Relaxed crystal structures

Ni2CrS4 (Imma), relaxed in r2SCAN:
{"group": "Imma", "cell": {"a": 6.744, "b": 6.859, "c": 9.64}, "sites": [["Ni", "4a", 0, 0, 0], ["Ni", "4e", 0, 0.25, 0.6256], ["Cr", "4c", 0.25, 0.25, 0.25], ["S", "8h", 0, 0.0099, 0.2403], ["S", "8i", 0.2353, 0.25, 0.0046]]}

TiNi15Al4 (P4/mmm), relaxed in r2SCAN:
{"group": "P4/mmm", "cell": {"a": 3.54, "c": 17.615}, "sites": [["Ti", "1a", 0, 0, 0], ["Ni", "1c", 0.5, 0.5, 0], ["Ni", "2e", 0, 0.5, 0.5], ["Ni", "2h", 0.5, 0.5, 0.2013], ["Ni", "2h", 0.5, 0.5, 0.4001], ["Ni", "4i", 0, 0.5, 0.1018], ["Ni", "4i", 0, 0.5, 0.3007], ["Al", "2g", 0, 0, 0.2019], ["Al", "2g", 0, 0, 0.4004]]}

MnCo2Ni8 (C2/m), relaxed in r2SCAN:
{"group": "C2/m", "cell": {"a": 12.678, "b": 3.523, "c": 5.498, "beta": 104.48}, "sites": [["Mn", "2a", 0, 0, 0], ["Co", "4i", 0.2715, 0, 0.3654], ["Ni", "4i", 0.0916, 0, 0.4562], ["Ni", "4i", 0.1837, 0, 0.9103], ["Ni", "4i", 0.3625, 0, 0.8136], ["Ni", "4i", 0.4517, 0, 0.2775]]}

Ni2CrS4 (C2/m), relaxed in r2SCAN:
{"group": "I2/m", "cell": {"a": 5.941, "b": 3.388, "c": 10.778, "beta": 92.41}, "sites": [["Cr", "2a", 0, 0, 0], ["Ni", "4i", 0.9765, 0, 0.2674], ["S", "4i", 0.3391, 0, 0.3675], ["S", "4i", 0.3235, 0, 0.8753]]}
